Relaxed structures: F-43m CdS(110) on R-3 Ba2BiSbO6(11-20)

2 cells of CdS(110) on 1 of Ba2BiSbO6(11-20), with [001] along [1-10-1]; the film is strained by +3.5% and +2.2% in the plane and −2.9% along its normal. The learned potential PET-MAD placed the film on the substrate, for up to three pairs of terminations. DFT then relaxed up to 6 Å on each side of the interface, with the rest of the substrate held and the rest of the film rigid, and the same atoms of each slab alone.

The interface (12 Ba, 6 Bi, 22 Cd, 36 O, 22 S and 6 Sb atoms), relaxed in r2SCAN+rVV10:
104
Lattice="6.0145 0 0 -0.1034 8.5416 0 0 0 53.76" pbc="T T F"
O 0.68 4.296 7.236
O 4.237 8.514 7.275
Bi 2.514 4.289 8.111
Ba 5.656 2.16 8.208
Ba 5.61 6.386 8.285
O 2.742 2.007 8.417
Sb 2.897 0.021 8.504
O 2.642 6.573 8.568
O 1.027 0.048 9.084
O 4.695 4.133 9.814
O 1.593 4.222 10.092
O 3.909 0.083 10.171
O -0.076 6.296 11.095
Bi 5.972 0.004 11.338
Ba 2.975 2.303 11.325
Sb 5.953 4.305 11.293
Ba 2.892 6.33 11.347
O 0.01 2.326 11.555
O 4.415 4.459 12.571
O 1.647 8.325 12.816
O 1.205 4.488 12.858
O 4.451 8.354 13.104
O 3.004 1.977 14.066
Sb 3.007 0 14.354
Ba 5.979 2.129 14.354
Bi 2.956 4.271 14.354
Ba -0.068 6.413 14.354
O 2.907 6.564 14.642
O 1.46 0.188 15.604
O 4.706 4.054 15.849
O 4.264 0.217 15.891
O 1.496 4.083 16.137
O -0.055 6.248 17.099
Bi 0 0 17.387
Ba 2.991 2.142 17.387
Sb -0.052 4.271 17.387
Ba 2.92 6.4 17.387
O 5.966 2.294 17.674
O 4.415 4.459 18.637
O 1.205 4.488 18.924
O 1.647 8.325 18.882
O 4.451 8.354 19.17
O 2.956 1.921 20.239
Ba 0.012 1.929 20.428
Bi 3.001 4.266 20.374
Ba -0.03 6.489 20.405
Sb 2.921 8.485 20.451
O 2.925 6.493 20.588
O 5.053 4.181 21.491
O 1.443 0.01 21.757
O 4.322 0.065 21.919
O 1.874 4.242 22.573
O 0.206 2.266 23.228
Sb 0.012 4.238 23.167
O 0.154 6.219 23.159
Ba 3.219 2.063 23.395
Ba 3.172 6.445 23.4
Bi 0.231 8.512 23.734
O 4.451 4.256 24.252
O 2.103 8.516 24.639
S 4.766 6.633 26.347
S 4.81 1.91 26.354
Cd 3.984 4.262 26.539
Cd 3.113 8.521 26.667
S 1.811 4.272 28.1
Cd 0.345 2.144 28.338
Cd 0.295 6.37 28.341
S 1.688 0 28.588
S 4.765 2.184 30.348
Cd 3.218 4.251 30.28
S 4.712 6.349 30.347
Cd 3.366 8.525 30.421
Cd 0.33 2.116 32.355
S 1.737 4.264 32.354
Cd 0.278 6.386 32.355
S 1.685 8.535 32.354
S 4.77 2.129 34.367
Cd 3.311 4.251 34.368
S 4.718 6.4 34.367
Cd 3.26 8.522 34.368
Cd 0.33 2.116 36.382
S 1.737 4.264 36.38
Cd 0.278 6.386 36.382
S 1.685 8.535 36.38
S 4.77 2.129 38.393
Cd 3.311 4.251 38.395
S 4.718 6.4 38.393
Cd 3.26 8.522 38.395
Cd 0.33 2.116 40.408
S 1.737 4.264 40.407
Cd 0.278 6.386 40.408
S 1.685 8.535 40.407
S 4.806 2.142 42.443
Cd 3.35 4.263 42.362
S 4.754 6.413 42.443
Cd 3.299 8.534 42.362
S 1.82 0.017 44.393
S 1.768 4.288 44.393
Cd 0.374 2.14 44.525
Cd 0.322 6.411 44.525
Cd 3.757 4.268 45.924
Cd 3.705 8.539 45.924
S 4.878 2.147 46.532
S 4.826 6.418 46.532

The strained slab of F-43m CdS(110) alone (22 Cd and 22 S atoms), relaxed in r2SCAN+rVV10:
44
Lattice="6.0145 0 0 -0.1034 8.5416 0 0 0 33.6" pbc="T T F"
S 4.873 2.138 6.649
S 4.818 6.41 6.649
Cd 3.751 4.259 7.257
Cd 3.699 8.532 7.256
Cd 0.371 2.132 8.657
Cd 0.318 6.402 8.657
S 1.814 0.008 8.788
S 1.764 4.28 8.789
S 4.804 2.135 10.738
S 4.75 6.405 10.738
Cd 3.348 4.254 10.819
Cd 3.296 8.526 10.818
Cd 0.325 2.107 12.774
S 1.732 4.256 12.772
Cd 0.273 6.378 12.774
S 1.68 8.527 12.772
S 4.765 2.121 14.786
Cd 3.306 4.243 14.787
S 4.713 6.391 14.786
Cd 3.255 8.514 14.787
Cd 0.325 2.107 16.8
S 1.732 4.256 16.799
Cd 0.273 6.378 16.8
S 1.68 8.527 16.799
S 4.765 2.121 18.812
Cd 3.306 4.243 18.814
S 4.713 6.391 18.812
Cd 3.255 8.514 18.814
Cd 0.325 2.107 20.827
S 1.732 4.256 20.826
Cd 0.273 6.378 20.827
S 1.68 8.527 20.826
Cd 3.345 4.255 22.78
Cd 3.294 8.525 22.78
S 4.801 2.134 22.861
S 4.749 6.405 22.861
S 1.815 0.009 24.812
S 1.763 4.279 24.812
Cd 0.369 2.132 24.944
Cd 0.317 6.402 24.944
Cd 3.752 4.26 26.343
Cd 3.7 8.531 26.343
S 4.873 2.139 26.951
S 4.822 6.409 26.951

The interface (12 Ba, 6 Bi, 22 Cd, 36 O, 22 S and 6 Sb atoms), relaxed in r2SCAN+rVV10:
104
Lattice="6.0145 0 0 -0.1034 8.5416 0 0 0 53.76" pbc="T T F"
O 1.667 0.005 7.242
O 5.295 4.296 7.173
Bi 3.452 4.273 8.025
Ba 0.333 2.189 8.238
Ba 0.265 6.415 8.279
O 3.272 2.019 8.388
Sb 3.131 0.03 8.451
O 3.193 6.58 8.493
O 4.989 0.059 9.067
O 4.432 4.21 9.94
O 1.356 4.189 9.976
O 2.1 0.081 10.105
O -0.06 6.307 11.108
Bi 0.088 0.001 11.349
Ba 2.999 2.316 11.302
Sb 5.949 4.313 11.307
Ba 2.936 6.304 11.288
O 5.941 2.329 11.54
O 4.415 4.459 12.584
O 1.647 8.325 12.829
O 1.205 4.488 12.871
O 4.451 8.354 13.117
O 3.004 1.977 14.079
Sb 3.007 0 14.367
Ba 5.979 2.129 14.367
Bi 2.956 4.271 14.367
Ba -0.068 6.413 14.367
O 2.907 6.564 14.655
O 1.46 0.188 15.617
O 4.264 0.217 15.905
O 4.706 4.054 15.862
O 1.496 4.083 16.15
O -0.055 6.248 17.112
Bi 0 0 17.4
Ba 2.991 2.142 17.4
Sb -0.052 4.271 17.4
Ba 2.92 6.4 17.4
O 5.966 2.294 17.688
O 4.415 4.459 18.65
O 1.205 4.488 18.938
O 1.647 8.325 18.895
O 4.451 8.354 19.183
O 3.022 1.924 20.267
Bi 2.856 4.27 20.396
Ba 5.954 1.918 20.47
Ba 5.916 6.497 20.476
Sb 2.916 8.482 20.46
O 2.907 6.488 20.611
O 0.863 4.168 21.596
O 1.568 0.035 21.775
O 4.456 0.019 21.921
O 4.008 4.244 22.657
Sb 5.869 4.236 23.248
O 5.745 6.214 23.217
O 5.681 2.255 23.277
Ba 2.697 2.046 23.414
Ba 2.636 6.437 23.433
Bi 5.61 0.007 23.824
O 1.435 4.223 24.33
O 3.64 8.523 24.721
S 1.083 1.846 26.399
S 1.021 6.563 26.415
Cd 1.881 4.218 26.605
Cd 2.612 8.494 26.743
S 4.035 4.198 28.168
Cd 5.554 2.098 28.393
Cd 5.5 6.329 28.405
S 4.154 8.472 28.652
Cd 2.625 4.21 30.346
S 1.13 2.113 30.407
S 1.081 6.279 30.413
Cd 2.377 8.482 30.487
Cd 5.568 2.073 32.419
S 4.109 4.195 32.418
Cd 5.516 6.343 32.419
S 4.057 8.466 32.418
S 1.127 2.059 34.431
Cd 2.534 4.208 34.432
S 1.076 6.33 34.431
Cd 2.483 8.479 34.432
Cd 5.568 2.073 36.446
S 4.109 4.195 36.444
Cd 5.516 6.343 36.446
S 4.057 8.466 36.444
S 1.127 2.059 38.458
Cd 2.534 4.208 38.459
S 1.076 6.33 38.458
Cd 2.483 8.479 38.459
Cd 5.568 2.073 40.472
S 4.109 4.195 40.471
Cd 5.516 6.343 40.472
S 4.057 8.466 40.471
Cd 2.496 4.196 42.426
Cd 2.444 8.467 42.426
S 1.092 2.046 42.507
S 1.04 6.317 42.507
S 4.078 4.171 44.457
S 4.026 8.442 44.457
Cd 5.524 2.048 44.589
Cd 5.472 6.319 44.589
Cd 2.089 4.191 45.988
Cd 2.037 8.461 45.988
S 1.02 2.041 46.597
S 0.968 6.312 46.597
